Relaxed crystal structures

Ca3RuO5 (Pbcm), relaxed in r2SCAN:
{"group": "Pbcm", "cell": {"a": 3.472, "b": 5.994, "c": 23.358}, "sites": [["Ca", "4c", 0.2485, 0.25, 0], ["Ca", "8e", 0.257, 0.5837, 0.1173], ["Ru", "4d", 0.2137, 0.2535, 0.25], ["O", "4d", 0.2728, 0.915, 0.25], ["O", "8e", 0.2358, 0.25, 0.1685], ["O", "8e", 0.2495, 0.5833, 0.5585]]}

Ca3RuO5 (P4/mbm), relaxed in r2SCAN:
{"group": "P4/mbm", "cell": {"a": 5.187, "c": 8.642}, "sites": [["Ca", "2a", 0, 0, 0], ["Ca", "4f", 0, 0.5, 0.2722], ["Ru", "2b", 0, 0, 0.5], ["O", "2d", 0, 0.5, 0], ["O", "4e", 0, 0, 0.2599], ["O", "4h", 0.1757, 0.6757, 0.5]]}

Ca3RuO5 (Cc), relaxed in r2SCAN:
{"group": "Cc", "cell": {"a": 11.519, "b": 5.667, "c": 7.63, "beta": 107.77}, "sites": [["Ca", "4a", 0, 0.0052, 0], ["Ca", "4a", 0.0715, 0.4943, 0.7557], ["Ca", "4a", 0.2975, 0.0163, 0.3326], ["Ru", "4a", 0.2826, 0.4917, 0.6208], ["O", "4a", 0.1367, 0.292, 0.5245], ["O", "4a", 0.1668, 0.2359, 0.1122], ["O", "4a", 0.2853, 0.3947, 0.8733], ["O", "4a", 0.3938, 0.2079, 0.6278], ["O", "4a", 0.4278, 0.3009, 0.2271]]}

Ca3RuO5 (P-1), relaxed in r2SCAN:
{"group": "P-1", "cell": {"a": 9.999, "b": 6.689, "c": 7.55, "alpha": 73.43, "beta": 102.74, "gamma": 87.72}, "sites": [["Ru", "2i", 0.1886, 0.0618, 0.282], ["Ru", "2i", 0.1865, 0.0584, 0.7853], ["Ca", "2i", 0.9483, 0.2848, 0.9297], ["Ca", "2i", 0.9583, 0.2883, 0.4159], ["Ca", "2i", 0.3361, 0.4113, 0.9972], ["Ca", "2i", 0.3081, 0.3896, 0.5012], ["Ca", "2i", 0.4007, 0.8315, 0.1376], ["Ca", "2i", 0.3957, 0.8305, 0.6307], ["O", "2i", 0.0055, 0.9744, 0.2049], ["O", "2i", 0.1557, 0.0115, 0.5364], ["O", "2i", 0.2209, 0.1138, 0.0293], ["O", "2i", 0.3751, 0.1386, 0.3567], ["O", "2i", 0.3848, 0.0714, 0.7985], ["O", "2i", 0.1076, 0.3661, 0.2087], ["O", "2i", 0.2654, 0.7471, 0.3606], ["O", "2i", 0.1339, 0.3727, 0.6588], ["O", "2i", 0.2292, 0.7392, 0.9021], ["O", "2i", 0.5212, 0.5112, 0.2136]]}

Ca3RuO5 (P212121), relaxed in r2SCAN:
{"group": "P2_12_12_1", "cell": {"a": 14.184, "b": 5.516, "c": 6.254}, "sites": [["Ru", "4a", 0.0911, 0.9215, 0.3482], ["Ca", "4a", 0.0222, 0.4244, 0.5484], ["Ca", "4a", 0.1701, 0.4524, 0.1369], ["Ca", "4a", 0.2046, 0.9868, 0.7359], ["O", "4a", 0.9703, 0.1177, 0.2916], ["O", "4a", 0.1635, 0.2179, 0.4469], ["O", "4a", 0.2102, 0.7177, 0.4098], ["O", "4a", 0.0481, 0.8379, 0.6347], ["O", "4a", 0.136, 0.0082, 0.0644]]}

Ca3RuO5 (Pmma), relaxed in r2SCAN:
{"group": "Pmma", "cell": {"a": 12.894, "b": 3.138, "c": 5.645}, "sites": [["Ru", "2a", 0, 0, 0], ["Ca", "4j", 0.128, 0.5, 0.573], ["Ca", "2f", 0.25, 0.5, 0.0888], ["O", "4j", 0.0349, 0.5, 0.2242], ["O", "4i", 0.1415, 0, 0.876], ["O", "2e", 0.25, 0, 0.4068]]}

Ca3RuO5 (P21), relaxed in r2SCAN:
{"group": "P2_1", "cell": {"a": 7.564, "b": 11.233, "c": 11.626, "beta": 108.17}, "sites": [["Ca", "2a", 0.0543, 0, 0.4101], ["Ca", "2a", 0.1006, 0.7317, 0.918], ["Ca", "2a", 0.1598, 0.2263, 0.6301], ["Ca", "2a", 0.1783, 0.4972, 0.1392], ["Ca", "2a", 0.1942, 0.9699, 0.1438], ["Ca", "2a", 0.2361, 0.7426, 0.658], ["Ca", "2a", 0.3068, 0.2582, 0.3544], ["Ca", "2a", 0.3174, 0.7334, 0.3626], ["Ca", "2a", 0.3193, 0.0065, 0.8662], ["Ca", "2a", 0.3481, 0.4949, 0.8451], ["Ca", "2a", 0.3926, 0.2424, 0.0788], ["Ca", "2a", 0.4377, 0.4956, 0.5784], ["Ru", "2a", 0.0472, 0.2437, 0.8656], ["Ru", "2a", 0.0687, 0.4863, 0.3687], ["Ru", "2a", 0.4294, 0.99, 0.6337], ["Ru", "2a", 0.4552, 0.7454, 0.1375], ["O", "2a", 0.0319, 0.3634, 0.2378], ["O", "2a", 0.0428, 0.1039, 0.7604], ["O", "2a", 0.0498, 0.8453, 0.2836], ["O", "2a", 0.0685, 0.3703, 0.9822], ["O", "2a", 0.0904, 0.6085, 0.7578], ["O", "2a", 0.1143, 0.6242, 0.4925], ["O", "2a", 0.1274, 0.1242, 0.009], ["O", "2a", 0.1682, 0.3741, 0.5004], ["O", "2a", 0.1788, 0.9461, 0.6231], ["O", "2a", 0.2086, 0.7015, 0.1392], ["O", "2a", 0.2992, 0.2902, 0.8654], ["O", "2a", 0.3165, 0.5273, 0.358], ["O", "2a", 0.3339, 0.0998, 0.4841], ["O", "2a", 0.3527, 0.8699, 0.0119], ["O", "2a", 0.425, 0.848, 0.5292], ["O", "2a", 0.4283, 0.6203, 0.005], ["O", "2a", 0.4298, 0.1289, 0.7355], ["O", "2a", 0.47, 0.8689, 0.2636], ["O", "2a", 0.4716, 0.3903, 0.2147], ["O", "2a", 0.4851, 0.1272, 0.2556]]}

Ca3RuO5 (P21), relaxed in r2SCAN:
{"group": "P2_1", "cell": {"a": 6.848, "b": 5.528, "c": 6.552, "beta": 102.59}, "sites": [["Ru", "2a", 0.1833, 0.25, 0.1364], ["Ca", "2a", 0.0376, 0.7593, 0.3098], ["Ca", "2a", 0.3513, 0.7257, 0.958], ["Ca", "2a", 0.3964, 0.2775, 0.5665], ["O", "2a", 0.9384, 0.4424, 0.0179], ["O", "2a", 0.3276, 0.548, 0.2783], ["O", "2a", 0.4229, 0.0752, 0.2537], ["O", "2a", 0.0718, 0.1735, 0.3943], ["O", "2a", 0.298, 0.3081, 0.8808]]}

Ca3RuO5 (P-1), relaxed in r2SCAN:
{"group": "P-1", "cell": {"a": 13.362, "b": 8.722, "c": 7.487, "alpha": 75.86, "beta": 95.6, "gamma": 59.38}, "sites": [["Ru", "1a", 0, 0, 0], ["Ru", "1b", 0, 0, 0.5], ["Ru", "2i", 0.2449, 0.0999, 0.0336], ["Ru", "2i", 0.245, 0.0984, 0.531], ["Ca", "2i", -0.0017, 0.3114, 0.152], ["Ca", "2i", 0.0196, 0.3086, 0.6724], ["Ca", "2i", 0.2299, 0.7834, 0.3759], ["Ca", "2i", 0.2322, 0.7735, 0.8636], ["Ca", "2i", 0.2757, 0.4049, 0.2378], ["Ca", "2i", 0.2625, 0.3899, 0.7065], ["Ca", "2i", 0.4588, 0.8634, 0.4019], ["Ca", "2i", 0.4593, 0.8649, 0.9014], ["Ca", "2i", 0.4995, 0.5011, 0.2483], ["O", "2i", 0.1264, 0.0401, 0.0828], ["O", "2i", 0.1082, 0.0867, 0.4483], ["O", "2i", 0.9802, 0.9656, 0.2561], ["O", "2i", 0.2624, 0.1443, 0.2711], ["O", "2i", 0.2332, 0.0502, 0.7949], ["O", "2i", 0.3737, 0.138, -0.0026], ["O", "2i", 0.3922, 0.0933, 0.5984], ["O", "2i", 0.8747, 0.2922, 0.9123], ["O", "2i", 0.8596, 0.2865, 0.3737], ["O", "2i", 0.1133, 0.3759, 0.9014], ["O", "2i", 0.3727, 0.815, 0.1583], ["O", "2i", 0.1401, 0.385, 0.4677], ["O", "2i", 0.3532, 0.8077, 0.6137], ["O", "2i", 0.3934, 0.4608, 0.0162], ["O", "2i", 0.3796, 0.4588, 0.4722]]}

Ca3RuO5 (P-1), relaxed in r2SCAN:
{"group": "P-1", "cell": {"a": 7.627, "b": 5.659, "c": 6.254, "alpha": 66.97, "beta": 76.51, "gamma": 95.76}, "sites": [["Ru", "1a", 0, 0, 0], ["Ru", "1d", 0.5, 0, 0], ["Ca", "2i", 0.2295, 0.5262, 0.9976], ["Ca", "2i", 0.1341, 0.7856, 0.4228], ["Ca", "2i", 0.3719, 0.2265, 0.5657], ["O", "2i", 0.9105, 0.0563, 0.2914], ["O", "2i", 0.5099, 0.1384, 0.2396], ["O", "2i", 0.972, 0.6075, 0.2219], ["O", "2i", 0.3821, 0.635, 0.2849], ["O", "2i", 0.2604, 0.1227, -0.0092]]}

Ca3RuO5 (P21/c), relaxed in r2SCAN:
{"group": "P2_1/c", "cell": {"a": 6.339, "b": 5.561, "c": 13.906, "beta": 100.45}, "sites": [["Ca", "4e", 0.036, 0.251, 0.0714], ["Ca", "4e", 0.3031, 0.7486, 0.7662], ["Ca", "4e", 0.4342, 0.7496, 0.5473], ["Ru", "4e", 0.1369, 0.2473, 0.844], ["O", "4e", 0.027, 0.0532, 0.7162], ["O", "4e", 0.1215, 0.6522, 0.6025], ["O", "4e", 0.2389, 0.0637, 0.4693], ["O", "4e", 0.2924, 0.5412, 0.4092], ["O", "4e", 0.3936, 0.1539, 0.2939]]}

Ca3TiO5 (P21/c), no spin, relaxed in r2SCAN:
{"group": "P2_1/c", "cell": {"a": 6.425, "b": 5.532, "c": 13.677, "beta": 101.1}, "sites": [["Ca", "4e", 0.0398, 0.2506, 0.0759], ["Ca", "4e", 0.3114, 0.7394, 0.7656], ["Ca", "4e", 0.4243, 0.7493, 0.546], ["Ti", "4e", 0.1393, 0.2438, 0.8457], ["O", "4e", 0.0199, 0.0344, 0.7222], ["O", "4e", 0.1185, 0.6562, 0.6015], ["O", "4e", 0.2398, 0.0724, 0.4684], ["O", "4e", 0.2906, 0.5401, 0.406], ["O", "4e", 0.3905, 0.1614, 0.2946]]}

Ca3TiO5 (P21), no spin, relaxed in r2SCAN:
{"group": "P2_1", "cell": {"a": 6.694, "b": 5.582, "c": 6.578, "beta": 102.61}, "sites": [["Ti", "2a", 0.1915, 0.25, 0.1393], ["Ca", "2a", 0.0369, 0.7591, 0.3109], ["Ca", "2a", 0.3361, 0.723, 0.9473], ["Ca", "2a", 0.4033, 0.2854, 0.5751], ["O", "2a", 0.9473, 0.4628, 0.0061], ["O", "2a", 0.3217, 0.5537, 0.2718], ["O", "2a", 0.436, 0.1007, 0.2671], ["O", "2a", 0.0678, 0.1792, 0.3817], ["O", "2a", 0.2998, 0.3021, 0.887]]}

Ca3TiO5 (P21/c), no spin, relaxed in r2SCAN:
{"group": "P2_1/c", "cell": {"a": 7.532, "b": 11.154, "c": 11.715, "beta": 109.77}, "sites": [["Ca", "4e", 0.0413, 0.1354, 0.1036], ["Ca", "4e", 0.0594, 0.6084, 0.114], ["Ca", "4e", 0.1626, 0.1218, 0.8304], ["Ca", "4e", 0.3446, 0.6234, 0.6664], ["Ca", "4e", 0.4509, 0.626, 0.4021], ["Ca", "4e", 0.4548, 0.0968, 0.3789], ["Ti", "4e", 0.1955, 0.6337, 0.8857], ["Ti", "4e", 0.2995, 0.1388, 0.6103], ["O", "4e", 0.0526, 0.1005, 0.6118], ["O", "4e", 0.11, 0.7319, 0.2786], ["O", "4e", 0.1378, 0.5195, 0.7389], ["O", "4e", 0.1971, 0.2481, 0.9882], ["O", "4e", 0.2513, 0.7255, 0.0319], ["O", "4e", 0.2753, 0.51, 0.4922], ["O", "4e", 0.277, 0.0118, 0.4884], ["O", "4e", 0.3444, 0.2497, 0.2435], ["O", "4e", 0.3862, 0.5008, 0.2426], ["O", "4e", 0.4459, 0.6559, 0.8843]]}
